Relaxed point defects in TiSnO4 (P-421m)

Each is one defect in a periodic cell, named by the atoms that it adds and removes. Nearby atoms may have rearranged, and its site needn't be the most stable one. Unless it was free, the lattice is the bulk crystal's, which may come from another functional.

Ti in place of one O atom (O63Sn16Ti17, charge +6), loosely relaxed in r2SCAN:
96
Lattice="0 9.3435 -6.1892 9.3435 0 -6.1892 -9.3435 0 -6.1892" pbc="T T T"
O -0.94 7.847 -16.338
Sn -2.335 9.286 -16.319
O -1.48 5.568 -14.68
Sn -0.046 7.006 -14.68
O -3.27 8.43 -14.688
O 1.354 8.503 -14.69
Ti -2.336 4.744 -13.193
Ti 2.347 4.698 -13.153
Ti 2.366 9.057 -13.225
Ti -2.456 9.272 -13.2
O -0.935 3.278 -13.127
O -3.76 6.083 -13.085
O 0.95 6.121 -13.116
O -5.673 7.851 -13.115
O -0.986 7.928 -13.073
O 3.756 7.897 -13.149
Ti -7.074 9.327 -13.105
O 3.324 5.663 -11.811
O -1.436 0.984 -11.674
Ti -0.012 2.444 -11.722
O -3.243 3.766 -11.671
O 1.397 3.807 -11.727
O -1.388 5.586 -11.722
Ti -0.055 6.985 -11.68
O -7.966 8.429 -11.693
O 1.401 8.435 -11.72
O -3.292 8.472 -11.687
O 6.036 8.465 -11.732
O -6.023 5.682 -11.569
Ti -4.623 7.137 -11.63
Ti 4.739 7.056 -11.647
O -5.735 3.113 -10.325
Sn 2.435 4.791 -10.26
O -3.725 6.162 -10.179
O -0.911 7.908 -10.178
Sn 2.347 0.041 -10.117
O -3.717 1.458 -10.069
O 0.979 1.556 -10.104
O 3.692 3.224 -10.136
O -0.833 3.288 -10.103
Sn -2.298 4.719 -10.084
Sn 6.932 4.675 -10.103
O 0.892 6.076 -10.101
O 5.527 6.114 -10.146
O -8.448 6.172 -10.112
O 3.734 7.821 -10.127
O -5.555 7.931 -10.119
Sn 2.302 9.245 -10.077
Sn -7 4.784 -10.008
Sn -0.106 2.195 -8.555
O -1.45 0.767 -8.473
O -6.159 0.878 -8.51
Sn 4.619 2.339 -8.532
Sn -4.777 2.362 -8.523
O -7.883 3.799 -8.476
O -3.309 3.808 -8.509
O 3.176 5.457 -8.487
O -6.015 5.558 -8.452
Sn -4.588 7.006 -8.538
Sn -0.056 7.033 -8.528
Sn 4.654 6.983 -8.499
O 1.348 8.492 -8.464
O 3.212 0.871 -8.427
O 6.014 3.827 -8.449
O -1.472 5.599 -8.444
O -3.2 8.481 -8.442
O -0.895 3.297 -7.06
Ti 7.13 0.014 -6.969
O -3.757 1.394 -6.958
O 5.638 1.469 -6.97
Ti -2.445 4.708 -6.978
O 0.935 6.087 -6.957
O -8.402 1.436 -6.89
O 1.04 1.62 -6.87
O 3.494 3.228 -6.877
O -5.621 3.27 -6.892
O -3.705 6.104 -6.891
O -0.939 7.944 -6.879
Ti 2.456 5.079 -6.803
Ti 2.308 2.352 -5.697
O 3.365 0.844 -5.509
O -6.044 0.897 -5.547
O -1.457 0.952 -5.531
Ti -4.679 2.272 -5.515
Ti -0.465 2.439 -5.469
O -3.189 3.671 -5.536
O 1.346 3.945 -5.5
O -1.38 5.554 -5.51
Ti 5.085 2.273 -5.433
Ti -0.072 6.977 -5.433
O 1.027 1.621 -4.172
O -3.792 1.463 -3.953
Sn -2.352 0.014 -3.888
O -0.962 3.231 -3.877
O -1.344 0.877 -2.313
Sn 0.076 2.333 -2.338

Ti in place of one O atom (O63Sn16Ti17, charge +5, atomic moments summing to 0.7 μB), loosely relaxed in r2SCAN:
96
Lattice="0 9.3435 -6.1892 9.3435 0 -6.1892 -9.3435 0 -6.1892" pbc="T T T"
O -0.917 7.871 -16.341
Sn -2.283 9.34 -16.306
O -1.481 5.57 -14.684
Sn -0.049 7.008 -14.68
O -3.221 8.471 -14.684
O 1.374 8.479 -14.692
O -0.957 3.274 -13.151
Ti -2.3 4.699 -13.201
Ti 2.35 9.066 -13.22
Ti 7.083 9.31 -13.155
Ti 2.331 4.697 -13.102
O -3.746 6.092 -13.091
O 0.945 6.123 -13.111
O -5.65 7.878 -13.123
O 3.737 7.89 -13.135
O -0.964 7.951 -13.083
Ti -7.048 9.321 -13.116
O -1.455 0.987 -11.712
Ti -0.025 2.374 -11.716
O -3.265 3.776 -11.687
O 1.364 3.775 -11.74
O -1.397 5.594 -11.732
O 3.278 5.619 -11.701
Ti -0.059 6.985 -11.677
Ti -4.572 7.128 -11.662
O -7.957 8.397 -11.719
O 1.398 8.437 -11.713
O -3.273 8.484 -11.718
O 6.042 8.466 -11.709
O -6.038 5.676 -11.59
Ti 4.703 7.021 -11.634
O -5.731 3.114 -10.309
O 0.911 1.457 -10.196
O -0.895 3.263 -10.167
Sn 2.316 4.68 -10.152
O -3.727 6.165 -10.177
O -0.927 7.906 -10.175
Sn 2.348 0.01 -10.135
O -3.704 1.477 -10.068
O 3.703 3.203 -10.141
Sn -2.31 4.717 -10.094
Sn 6.932 4.674 -10.105
O 0.876 6.107 -10.115
O 5.556 6.139 -10.142
O -8.46 6.167 -10.113
O 3.756 7.845 -10.122
O -5.548 7.923 -10.129
Sn 2.305 9.24 -10.068
Sn -7.005 4.787 -10.006
Sn 0.039 2.36 -8.581
O -6.14 0.871 -8.505
O -1.36 0.877 -8.469
Sn 4.613 2.332 -8.534
Sn -4.77 2.366 -8.518
O -7.892 3.806 -8.466
O -3.326 3.83 -8.511
O 6.008 3.825 -8.457
O 3.218 5.492 -8.482
O -1.472 5.586 -8.45
Sn -4.613 7.003 -8.538
Sn -0.063 7.033 -8.531
Sn 4.688 7.013 -8.5
O 1.354 8.478 -8.465
O 3.184 0.879 -8.443
O -6.031 5.555 -8.437
O -3.219 8.472 -8.448
Ti -2.378 0.011 -7.03
O -3.737 1.42 -6.953
O 5.624 1.456 -6.979
O -0.95 3.293 -7.02
Ti -2.447 4.709 -6.972
O 0.928 6.079 -6.965
O -8.408 1.419 -6.911
O 3.508 3.208 -6.859
O -5.627 3.268 -6.89
O -3.729 6.105 -6.89
O -0.95 7.932 -6.886
O 1.049 1.602 -6.811
Ti 2.455 5.062 -6.84
Ti 2.32 2.355 -5.66
O -6.05 0.898 -5.554
O 3.373 0.837 -5.498
O -1.436 0.953 -5.51
Ti -4.688 2.29 -5.506
Ti -0.433 2.444 -5.482
O -3.234 3.7 -5.527
O 1.336 3.932 -5.485
O -1.394 5.566 -5.511
Ti 5.085 2.269 -5.441
Ti -0.06 6.977 -5.442
O 1.049 1.61 -4.134
O -3.793 1.457 -3.951
Sn -2.359 0.012 -3.894
O -0.96 3.231 -3.89
O -1.359 0.87 -2.315
Sn 0.069 2.328 -2.342

Sn in place of one O atom (O63Sn17Ti16, charge +2), loosely relaxed in r2SCAN:
96
Lattice="0 9.3435 -6.1892 9.3435 0 -6.1892 -9.3435 0 -6.1892" pbc="T T T"
O -0.849 7.91 -16.32
Sn -2.382 9.253 -16.314
Sn 2.337 9.301 -16.338
Sn 0.011 6.99 -14.683
O -3.239 8.417 -14.653
O 1.469 8.453 -14.653
O -1.462 5.598 -14.639
O -0.951 3.278 -13.105
Ti -2.323 4.61 -13.132
Ti 2.352 4.663 -13.111
O -3.769 6.084 -13.062
O 0.95 6.087 -13.07
O -5.608 7.94 -13.057
O -0.893 7.951 -13.091
O 3.729 7.982 -13.077
Ti -2.293 9.312 -13.095
Ti 7.067 9.335 -13.126
Ti 2.26 9.2 -13.043
O -1.382 0.877 -11.681
O 1.437 3.722 -11.733
O -3.359 3.784 -11.739
O 3.289 5.622 -11.686
O -1.441 5.665 -11.731
Ti -0.031 6.944 -11.654
Ti -4.588 7.106 -11.687
O -7.938 8.392 -11.72
O -3.228 8.406 -11.666
O 6.071 8.361 -11.728
Ti 0.032 2.324 -11.622
O -6.026 5.655 -11.563
Ti 4.656 7.028 -11.598
O 1.396 8.399 -11.64
O -1.02 3.312 -10.407
O -3.768 1.422 -10.159
O 0.983 1.481 -10.187
Sn -2.424 4.778 -10.173
O -5.521 3.239 -10.088
O 3.892 3.225 -10.138
Sn 2.409 4.701 -10.102
Sn 7.02 4.68 -10.063
O -8.441 6.102 -10.129
O 0.88 6.07 -10.132
O 5.547 6.117 -10.119
O -3.812 6.169 -10.093
O -0.892 7.868 -10.111
O 3.773 7.91 -10.123
O -5.53 7.969 -10.126
Sn -2.284 9.339 -10.073
Sn -7.012 4.636 -10.026
O -1.53 0.788 -8.481
O 3.105 1.059 -8.513
Sn -4.633 2.297 -8.491
Sn 4.8 2.297 -8.509
O -2.992 3.594 -8.501
O 6.121 3.801 -8.452
O -1.424 5.494 -8.464
Sn 0.023 6.991 -8.5
Sn 4.678 7.02 -8.479
Sn -4.712 7.068 -8.494
O 1.467 8.427 -8.452
O -6.072 0.876 -8.448
Sn 1.622 2.565 -8.436
Sn -1.043 2.694 -8.444
O -7.89 3.777 -8.41
O -6.125 5.601 -8.448
O 3.212 5.61 -8.421
O -3.231 8.469 -8.448
Ti -6.997 0.065 -6.953
O 3.638 3.237 -7.003
O -8.405 1.385 -6.919
O -3.67 1.411 -6.885
O 5.607 1.399 -6.875
O -5.535 3.292 -6.933
O 0.939 6.005 -6.915
O -3.787 6.091 -6.935
O -0.916 7.907 -6.91
O 1.044 1.429 -6.776
Ti -2.37 4.88 -6.806
Ti 2.511 4.898 -6.765
O -1.045 3.385 -6.534
O -6.055 0.947 -5.529
O -1.341 0.895 -5.508
O 3.289 0.916 -5.476
Ti 4.634 2.281 -5.457
Ti -4.642 2.375 -5.48
O -3.322 3.833 -5.48
O 1.482 3.772 -5.51
Ti 0.039 2.358 -5.412
O -1.455 5.723 -5.447
Ti 0.04 7.055 -5.445
O -3.72 1.421 -3.953
Sn 2.333 0.019 -3.869
O 0.92 1.467 -3.878
O -0.874 3.256 -3.882
Sn 0 2.35 -2.28
O -1.433 0.893 -2.247

Sn in place of one O atom (O63Sn17Ti16, charge +4), loosely relaxed in r2SCAN:
96
Lattice="0 9.3435 -6.1892 9.3435 0 -6.1892 -9.3435 0 -6.1892" pbc="T T T"
O -0.929 7.864 -16.281
Sn 2.345 9.298 -16.268
Sn -2.4 9.275 -16.216
Sn 0.006 6.963 -14.675
O -1.423 5.504 -14.596
O 1.454 8.417 -14.63
O -3.255 8.464 -14.58
Ti -2.534 4.667 -13.155
Ti 2.666 4.796 -13.249
Ti 6.954 9.275 -13.192
O -3.721 6.087 -13.076
O 3.731 7.929 -13.08
O -0.93 7.98 -13.129
Ti -6.955 9.272 -13.116
O -0.87 3.239 -12.967
O 0.937 6.08 -13.003
O -5.595 7.944 -13.047
Sn 0.312 4.484 -11.759
O -3.28 3.743 -11.675
O -6.053 5.607 -11.682
O -1.365 5.591 -11.652
O 3.279 5.582 -11.665
Ti 4.714 7.056 -11.651
O -3.238 8.431 -11.68
O 6.063 8.386 -11.679
O -8.019 8.492 -11.678
O 1.398 8.484 -11.659
O -1.476 0.792 -11.645
Ti -0.041 1.799 -11.647
Ti -4.661 7.028 -11.608
Ti -0.056 7.384 -11.646
O -0.829 3.265 -10.22
O 0.873 6.07 -10.175
O -3.793 1.417 -10.13
O 0.913 1.432 -10.086
O -5.58 3.223 -10.117
O 3.768 3.208 -10.109
Sn -7.036 4.648 -10.117
Sn -2.414 4.647 -10.052
Sn 7.017 4.687 -10.086
O -8.442 6.118 -10.134
O -3.758 6.146 -10.122
O 5.552 6.109 -10.098
O -5.54 7.909 -10.127
O 3.769 7.903 -10.125
O -0.888 7.951 -10.072
Sn 2.513 4.757 -9.981
O -6.055 5.619 -8.559
O -1.466 0.942 -8.473
O 3.238 0.872 -8.463
Sn -4.674 2.32 -8.503
Sn 4.658 2.315 -8.466
Sn -0.006 2.389 -8.483
O 1.458 3.825 -8.467
O 6.109 3.751 -8.452
O -1.446 5.535 -8.464
Sn 0.012 6.962 -8.475
Sn 4.675 7.049 -8.485
Sn -4.625 7.058 -8.495
O -3.224 8.484 -8.496
O -6.101 0.887 -8.417
O -3.24 3.748 -8.434
O -7.88 3.861 -8.392
O 3.271 5.62 -8.365
O 1.462 8.414 -8.449
Ti 2.364 0.049 -6.968
Ti -2.37 0.09 -6.925
O -8.39 1.403 -6.93
O -3.749 1.427 -6.877
O 0.944 1.417 -6.911
O 5.605 1.376 -6.876
O -5.622 3.286 -6.883
O -0.932 3.277 -6.875
O 3.744 3.263 -6.89
Ti -2.335 4.659 -6.901
Ti 2.331 4.675 -6.881
O -3.774 6.064 -6.909
O 0.934 6.082 -6.855
O -0.961 7.929 -6.909
O -6.081 0.937 -5.485
O -1.36 0.92 -5.501
O 3.26 0.93 -5.495
Ti 0.027 2.336 -5.461
Ti 4.642 2.303 -5.456
O -3.285 3.74 -5.488
O 1.406 3.728 -5.51
O -1.425 5.621 -5.503
Ti -0.04 7.008 -5.453
Ti -4.662 2.309 -5.422
Sn 2.353 0.034 -3.862
Sn -2.315 0.076 -3.901
O -3.786 1.459 -3.923
O 0.91 1.477 -3.911
O -0.891 3.241 -3.934
Sn 0.016 2.398 -2.299
O -1.45 0.941 -2.23

Sn in place of one O atom (O63Sn17Ti16, charge +6), loosely relaxed in r2SCAN:
96
Lattice="0 9.3435 -6.1892 9.3435 0 -6.1892 -9.3435 0 -6.1892" pbc="T T T"
O -0.991 7.891 -16.356
Sn -2.441 9.281 -16.214
Sn -0.007 7.246 -14.757
O 1.49 8.524 -14.674
O -3.223 8.436 -14.559
O -1.297 5.51 -14.544
Sn 0.064 4.69 -13.264
Ti 6.947 9.312 -13.177
O -0.978 3.06 -13.068
Ti -2.763 4.592 -13.055
Ti 3.341 5.031 -13.116
O 1.217 6.214 -13.075
O 3.724 7.847 -13.074
O -5.601 7.926 -13.053
O -0.863 7.951 -13.059
Ti -6.975 9.25 -13.097
O -3.76 6.079 -13.044
O -1.269 5.459 -11.849
O -3.26 8.425 -11.717
O 6.052 8.365 -11.716
O -1.486 0.812 -11.618
Ti -0.132 1.931 -11.563
O -3.293 3.727 -11.554
O -6.076 5.617 -11.617
Ti -4.69 7.052 -11.572
Ti 4.698 7.122 -11.556
Ti 0.059 7.239 -11.57
O -7.948 8.43 -11.649
O 1.454 8.424 -11.626
O 3.238 5.633 -11.416
O -0.737 3.257 -10.207
O -3.657 6.161 -10.158
Sn 2.402 0.026 -10.104
O -3.821 1.39 -10.127
O 0.972 1.468 -10.118
O -5.657 3.18 -10.091
O 3.685 3.191 -10.121
Sn -7.102 4.642 -10.068
Sn -2.222 4.683 -10.066
Sn 7.072 4.677 -10.089
O 0.84 6.017 -10.126
O -8.519 6.116 -10.082
O 5.64 6.143 -10.071
O -0.908 7.867 -10.108
O 3.829 7.939 -10.079
O -5.497 7.966 -10.125
Sn -2.351 9.325 -10.117
Sn 2.387 4.729 -9.858
O -6.054 5.641 -8.668
O -1.415 0.876 -8.479
Sn -4.658 2.309 -8.507
Sn 0.029 2.331 -8.485
Sn 4.645 2.337 -8.463
O -3.199 3.739 -8.489
O 6.086 3.801 -8.484
Sn 0.001 6.977 -8.455
Sn 4.696 7.024 -8.46
Sn -4.603 7.051 -8.543
O -3.209 8.439 -8.458
O -6.122 0.908 -8.399
O 3.271 0.873 -8.427
O -8.01 3.763 -8.357
O 1.46 3.765 -8.361
O -1.485 5.585 -8.392
O 1.422 8.459 -8.449
O 3.271 5.614 -8.326
Ti 2.362 0.04 -6.951
Ti -2.327 0.077 -6.918
O -3.715 1.445 -6.886
O 0.948 1.383 -6.875
O 5.644 1.421 -6.873
O -0.953 3.222 -6.897
O -5.6 3.298 -6.867
O 3.809 3.314 -6.854
Ti -2.333 4.527 -6.912
O -4.136 5.807 -6.897
O 0.945 6.085 -6.857
O -0.942 7.954 -6.874
O -8.389 1.427 -6.818
Ti 2.359 4.714 -6.822
O -6.031 0.933 -5.52
O -1.389 0.924 -5.471
O 3.298 0.896 -5.505
Ti -0.002 2.334 -5.452
O 1.375 3.736 -5.488
O -1.452 5.6 -5.548
Ti -0.024 6.992 -5.482
Ti -4.62 2.247 -5.381
Ti 4.588 2.299 -5.415
O -3.265 3.702 -5.447
O 0.956 1.41 -3.994
O -3.787 1.432 -3.889
O -0.86 3.188 -3.883
Sn 2.398 0.017 -3.85
Sn 0.062 2.084 -2.355
O -1.449 0.804 -2.284

Sn in place of one O atom (O63Sn17Ti16, charge +3, atomic moments summing to 0.8 μB), loosely relaxed in r2SCAN:
96
Lattice="0 9.3435 -6.1892 9.3435 0 -6.1892 -9.3435 0 -6.1892" pbc="T T T"
O -0.855 7.903 -16.314
Sn -2.371 9.262 -16.311
Sn 2.329 9.299 -16.332
Sn 0.009 6.978 -14.682
O 1.474 8.434 -14.65
O -1.459 5.585 -14.637
O -3.236 8.431 -14.647
O -0.938 3.279 -13.074
Ti -2.324 4.606 -13.124
Ti 2.352 4.668 -13.127
O -3.775 6.08 -13.068
O 0.946 6.079 -13.063
O -5.617 7.93 -13.067
O -0.897 7.947 -13.093
O 3.734 7.986 -13.074
Ti -2.296 9.302 -13.088
Ti 7.073 9.336 -13.124
Ti 2.26 9.171 -13.042
O -1.368 0.888 -11.67
O 1.454 3.728 -11.701
O -3.358 3.778 -11.735
O 3.307 5.633 -11.717
O -1.445 5.661 -11.728
Ti -0.045 6.945 -11.657
Ti -4.597 7.102 -11.688
O -7.95 8.402 -11.716
O -3.23 8.412 -11.671
O 6.078 8.368 -11.723
Ti 0.062 2.309 -11.617
O -6.026 5.652 -11.563
Ti 4.672 7.042 -11.602
O 1.387 8.397 -11.634
O -0.98 3.336 -10.351
O -3.77 1.421 -10.156
Sn -2.431 4.783 -10.172
O 0.973 1.491 -10.117
O -5.527 3.237 -10.092
O 3.814 3.206 -10.1
Sn 2.42 4.743 -10.137
Sn 7.023 4.678 -10.068
O -8.445 6.096 -10.136
O 0.879 6.065 -10.124
O 5.542 6.111 -10.117
O -3.816 6.178 -10.095
O -0.896 7.866 -10.114
O 3.769 7.902 -10.124
O -5.536 7.968 -10.135
Sn -7.012 4.637 -10.031
O -1.491 0.799 -8.483
O 3.131 1.029 -8.502
Sn -4.646 2.303 -8.493
Sn 4.825 2.283 -8.508
Sn -1.043 2.703 -8.452
O -2.994 3.589 -8.502
O 6.137 3.789 -8.454
O -1.429 5.493 -8.466
Sn 0.016 6.99 -8.499
Sn 4.679 7.017 -8.482
Sn -4.719 7.08 -8.498
O -3.238 8.488 -8.452
O -6.079 0.875 -8.447
Sn 1.716 2.571 -8.382
O -7.893 3.778 -8.413
O -6.127 5.602 -8.447
O 3.193 5.59 -8.437
O 1.454 8.436 -8.45
O 3.612 3.22 -7.037
Ti -6.996 0.053 -6.95
O -8.402 1.399 -6.907
O -3.673 1.419 -6.884
O 5.611 1.4 -6.861
O -5.545 3.288 -6.927
O 0.935 6.019 -6.91
O -3.778 6.104 -6.949
O -0.923 7.911 -6.912
O 1.002 1.415 -6.839
Ti -2.381 4.892 -6.812
Ti 2.486 4.911 -6.761
O -0.994 3.397 -6.596
O -6.062 0.946 -5.525
O -1.338 0.905 -5.514
O 3.265 0.923 -5.484
Ti 4.628 2.27 -5.453
Ti -4.648 2.365 -5.486
O -3.321 3.825 -5.482
O 1.489 3.758 -5.521
O -1.456 5.714 -5.452
Ti 0.054 2.341 -5.416
Ti 0.033 7.061 -5.441
O -3.72 1.432 -3.968
Sn -2.282 -0.001 -3.888
Sn 2.33 0.014 -3.868
O 0.917 1.47 -3.882
O -0.867 3.256 -3.904
O -1.44 0.907 -2.25
Sn -0.009 2.359 -2.276

Sn in place of one O atom (O63Sn17Ti16, charge +5, atomic moments summing to 0.7 μB), loosely relaxed in r2SCAN:
96
Lattice="0 9.3435 -6.1892 9.3435 0 -6.1892 -9.3435 0 -6.1892" pbc="T T T"
O -0.935 7.86 -16.286
Sn 2.337 9.29 -16.267
Sn -2.393 9.278 -16.22
Sn 0.001 6.953 -14.689
O -1.43 5.499 -14.586
O 1.455 8.399 -14.625
O -3.242 8.477 -14.579
Ti 2.676 4.785 -13.292
Ti -2.583 4.687 -13.162
O -0.92 7.99 -13.155
Ti 6.953 9.275 -13.192
O -3.74 6.101 -13.078
O 3.722 7.916 -13.072
Ti -6.959 9.265 -13.118
O 0.923 6.031 -12.985
O -5.589 7.959 -13.038
O -0.808 3.258 -12.938
Ti -0.031 1.781 -11.654
O -3.267 3.736 -11.674
Sn 0.207 4.565 -11.72
O 3.235 5.537 -11.669
O -6.05 5.615 -11.682
Ti 4.72 7.048 -11.651
Ti -0.081 7.426 -11.655
O -3.22 8.435 -11.681
O 6.06 8.375 -11.677
O -8.036 8.506 -11.679
O 1.397 8.47 -11.66
O -1.475 0.797 -11.649
O -1.442 5.654 -11.648
Ti -4.66 7.055 -11.597
O -0.763 3.306 -10.258
O 0.861 5.993 -10.214
O -3.793 1.41 -10.136
O 0.929 1.448 -10.09
O -5.575 3.221 -10.117
O 3.76 3.199 -10.107
Sn -7.026 4.652 -10.125
Sn 7.015 4.681 -10.083
O -8.442 6.109 -10.136
O 5.527 6.089 -10.091
O -3.774 6.158 -10.114
O -5.539 7.92 -10.121
O 3.755 7.882 -10.13
O -0.87 7.953 -10.056
Sn -2.451 4.656 -10.046
Sn 2.577 4.793 -9.934
O -6.047 5.625 -8.57
O 3.238 0.86 -8.463
O -1.458 0.966 -8.488
Sn -4.674 2.306 -8.509
Sn 4.66 2.302 -8.461
Sn 0.02 2.4 -8.479
O 6.106 3.742 -8.453
O 1.48 3.839 -8.479
O -1.45 5.527 -8.475
Sn 0.005 6.946 -8.463
Sn -4.626 7.068 -8.486
Sn 4.681 7.079 -8.481
O 1.463 8.388 -8.459
O -3.217 8.487 -8.498
O -6.1 0.871 -8.422
O -3.231 3.728 -8.434
O -7.871 3.863 -8.391
O 3.28 5.658 -8.322
Ti 2.366 0.044 -6.969
Ti -2.359 0.113 -6.93
O -8.371 1.413 -6.938
O -3.745 1.426 -6.878
O 0.953 1.417 -6.911
O 5.607 1.368 -6.874
O -5.629 3.274 -6.895
O -0.922 3.277 -6.879
O 3.749 3.264 -6.893
Ti -2.338 4.644 -6.892
Ti 2.338 4.68 -6.864
O -3.792 6.046 -6.906
O 0.929 6.075 -6.853
O -0.967 7.926 -6.908
O -6.084 0.935 -5.486
O -1.342 0.911 -5.497
O 3.262 0.923 -5.495
Ti 0.035 2.336 -5.462
Ti 4.635 2.292 -5.459
O -3.285 3.732 -5.488
O 1.411 3.726 -5.508
O -1.433 5.617 -5.501
Ti -0.049 7.004 -5.457
Ti -4.668 2.294 -5.424
Sn 2.353 0.025 -3.866
Sn -2.308 0.083 -3.9
O -3.787 1.459 -3.925
O 0.919 1.475 -3.913
O -0.885 3.241 -3.931
Sn 0.027 2.395 -2.305
O -1.446 0.949 -2.222
